Relaxed structures: R-3c LaAlO3(01-12) on C2/c BiVO4(010)

1 cell of LaAlO3(01-12) on 1 of BiVO4(010), with [01-1-1] along [001]; the film is strained by −4.3% and −4.3% in the plane and +3.9% along its normal. The learned potential PET-MAD placed the film on the substrate, for up to three pairs of terminations. DFT then relaxed up to 6 Å on each side of the interface, with the rest of the substrate held and the rest of the film rigid, and the same atoms of each slab alone.

The interface (10 Al, 8 Bi, 10 La, 62 O and 8 V atoms), relaxed in r2SCAN+rVV10:
98
Lattice="5.1104 0 0 0.0016 5.1177 0 0 0 57.6" pbc="T T F"
O 2.406 1.825 7.096
O 0.123 3.327 7.126
V 1.275 2.559 8.052
Bi 3.843 5.098 8.083
O 0.452 1.229 8.938
O 2.111 3.873 8.949
O 3.075 1.259 9.894
O 4.592 3.86 9.895
Bi 1.28 0.001 10.798
V 3.83 2.558 10.794
O 5.068 1.871 11.734
O 2.597 3.245 11.739
O 2.556 0.724 12.826
O 0.001 4.394 12.826
V 3.833 0 13.742
Bi 1.278 2.559 13.747
O 4.546 1.271 14.664
O 3.121 3.847 14.664
O 1.991 1.271 15.732
O 0.566 3.847 15.732
Bi 3.834 2.559 16.648
V 1.278 0 16.653
O 0.001 0.724 17.569
O 2.556 4.394 17.569
O 2.555 1.835 18.608
O 0.001 3.282 18.608
Bi 3.833 0 19.529
V 1.278 2.559 19.524
O 0.565 1.288 20.446
O 1.992 3.83 20.446
O 3.12 1.288 21.514
O 4.547 3.829 21.514
Bi 1.278 0 22.431
V 3.834 2.559 22.436
O 0 1.835 23.352
O 2.557 3.282 23.352
O 2.543 0.784 24.291
O 0.119 4.339 24.391
V 3.821 5.116 25.186
Bi 1.307 2.65 25.263
O 3.067 3.895 26.08
O 4.44 1.197 26.155
O 0.703 3.749 27.769
O 0.996 1.313 28.422
Bi 4.143 2.339 28.459
O 3.272 4.88 28.698
V 1.545 4.874 28.789
O 1.262 4.619 30.439
O 4.045 2.318 30.548
La 3.913 4.814 31.123
O 2.681 0.935 32.759
O 0.093 0.961 32.804
Al 3.936 2.253 32.812
O 2.656 3.549 32.822
O 0.057 3.583 32.893
Al 1.372 4.817 32.918
La 1.374 2.263 34.708
O 3.903 2.211 34.773
La 3.936 4.81 34.812
O 1.396 4.862 34.795
Al 3.922 2.259 36.741
O 0.233 3.397 36.676
O 2.787 3.674 36.72
O 5.071 0.851 36.783
O 2.516 1.105 36.79
Al 1.373 4.814 36.752
La 1.364 2.249 38.701
O 3.922 2.313 38.701
O 1.36 4.761 38.701
La 3.918 4.825 38.703
O 2.766 0.848 40.612
O 0.21 1.107 40.618
Al 3.913 2.258 40.665
O 2.507 3.41 40.71
O 5.062 3.664 40.716
Al 1.359 4.816 40.664
O 3.904 2.202 42.628
La 1.352 2.266 42.629
La 3.91 4.808 42.627
O 1.357 4.872 42.628
O 0.202 3.407 44.538
O 2.756 3.666 44.544
O 5.051 0.851 44.637
O 2.496 1.105 44.643
Al 3.903 2.258 44.591
Al 1.349 4.817 44.591
O 1.341 4.743 46.504
La 3.896 4.825 46.525
La 1.339 2.238 46.62
O 3.903 2.326 46.567
Al 1.338 4.797 48.315
O 2.7 0.858 48.443
O 0.131 1.002 48.477
O 2.541 3.524 48.632
O 5.077 3.677 48.597
Al 3.891 2.282 48.699
La 3.895 4.962 50.25
O 3.892 1.994 50.538

The strained slab of R-3c LaAlO3(01-12) alone (10 Al, 10 La and 30 O atoms), relaxed in r2SCAN+rVV10:
50
Lattice="5.1104 0 0 0.0016 5.1177 0 0 0 33.6" pbc="T T F"
O 3.948 2.548 6.91
La 3.95 4.733 7.221
Al 3.943 2.259 8.742
O 2.714 0.89 8.829
O 0.142 0.962 8.811
O 0.071 3.624 9.021
O 2.63 3.557 8.996
Al 1.39 4.845 9.137
La 1.388 2.291 10.837
O 3.931 2.189 10.88
La 3.944 4.823 10.924
O 1.389 4.918 10.946
O 0.244 3.414 12.796
O 2.794 3.687 12.821
O 5.08 0.866 12.915
O 2.525 1.12 12.921
Al 3.934 2.269 12.851
Al 1.38 4.835 12.889
La 1.373 2.264 14.832
O 3.931 2.328 14.832
O 1.369 4.776 14.833
La 3.927 4.84 14.834
O 2.775 0.863 16.743
O 0.219 1.122 16.749
Al 3.922 2.273 16.796
O 2.516 3.425 16.841
O 5.071 3.679 16.848
Al 1.368 4.831 16.796
O 3.913 2.217 18.759
La 1.361 2.281 18.761
La 3.919 4.823 18.759
O 1.366 4.887 18.759
Al 3.912 2.272 20.722
O 0.211 3.422 20.67
O 2.765 3.68 20.676
Al 1.358 4.832 20.723
O 5.06 0.866 20.768
O 2.505 1.12 20.774
O 1.35 4.758 22.636
O 3.912 2.341 22.699
La 3.905 4.84 22.656
La 1.348 2.253 22.752
Al 1.347 4.812 24.446
O 2.708 0.873 24.574
O 0.14 1.017 24.608
O 5.086 3.692 24.728
Al 3.9 2.297 24.831
O 2.55 3.539 24.763
La 3.904 4.977 26.382
O 3.901 2.009 26.669

The interface (10 Al, 8 Bi, 10 La, 62 O and 8 V atoms), relaxed in r2SCAN+rVV10:
98
Lattice="5.1104 0 0 0.0016 5.1177 0 0 0 57.6" pbc="T T F"
O 2.017 1.145 7.284
O 0.517 3.979 7.289
V 1.276 0.001 8.226
Bi 3.841 2.563 8.26
O 5.075 0.831 9.132
O 2.606 4.291 9.112
O 2.585 1.801 10.071
O 5.09 3.321 10.064
V 1.279 2.558 10.967
Bi 3.837 5.117 10.969
O 0.594 1.327 11.913
O 1.96 3.794 11.907
O 3.12 1.288 13.015
O 4.547 3.829 13.015
Bi 1.278 0 13.931
V 3.834 2.559 13.937
O 0 1.835 14.853
O 2.557 3.282 14.853
O 2.556 0.724 15.891
O 0.001 4.394 15.891
V 3.833 0 16.807
Bi 1.278 2.559 16.812
O 4.546 1.271 17.729
O 3.121 3.847 17.729
O 1.991 1.271 18.797
O 0.566 3.847 18.797
V 1.278 0 19.719
Bi 3.834 2.559 19.714
O 0.001 0.724 20.635
O 2.556 4.394 20.635
O 2.555 1.835 21.673
O 0.001 3.282 21.673
Bi 3.833 0 22.594
V 1.278 2.559 22.589
O 0.565 1.288 23.511
O 1.992 3.83 23.511
O 3.068 1.285 24.549
O 4.535 3.797 24.542
Bi 1.378 0.055 25.46
V 3.869 2.546 25.487
O 0.085 1.866 26.34
O 2.74 3.368 26.484
O 2.748 0.81 27.188
O 0.186 4.382 27.896
V 3.743 0.017 28.315
Bi 1.323 2.61 28.484
O 2.725 4.125 29.265
O 4.163 1.165 29.44
O 0.995 2.656 30.629
La 0.991 0.101 30.934
Al 0.99 2.673 32.539
O 4.88 4.054 32.593
O 2.211 1.298 32.654
O 4.787 1.397 32.694
O 2.305 3.953 32.653
Al 3.546 0.111 32.843
La 0.993 0.118 34.642
O 0.976 2.711 34.595
La 3.544 2.666 34.553
O 3.551 0.073 34.663
O 2.404 1.532 36.52
Al 3.54 0.116 36.6
O 4.958 1.255 36.556
Al 0.984 2.669 36.571
O 4.688 3.823 36.626
O 2.132 4.077 36.619
La 0.977 0.103 38.539
O 3.529 0.168 38.537
O 0.982 2.615 38.537
La 3.535 2.679 38.537
O 4.938 4.08 40.448
Al 3.528 0.112 40.501
O 4.677 1.518 40.546
Al 0.973 2.67 40.501
O 2.381 3.821 40.454
O 2.122 1.264 40.553
La 0.969 0.121 42.464
O 3.527 0.056 42.464
O 0.965 2.726 42.464
La 3.523 2.662 42.465
Al 3.518 0.112 44.428
O 4.926 1.263 44.381
O 2.372 1.521 44.375
Al 0.964 2.671 44.427
O 4.668 3.823 44.479
O 2.113 4.077 44.473
O 3.511 0.186 46.34
La 0.954 0.103 46.361
O 0.964 2.602 46.403
La 3.51 2.69 46.456
Al 3.507 0.131 48.151
O 2.303 3.926 48.313
O 4.871 4.07 48.279
O 2.136 1.251 48.433
O 4.711 1.404 48.468
Al 0.951 2.646 48.536
La 0.956 5.084 50.086
O 0.953 2.934 50.374
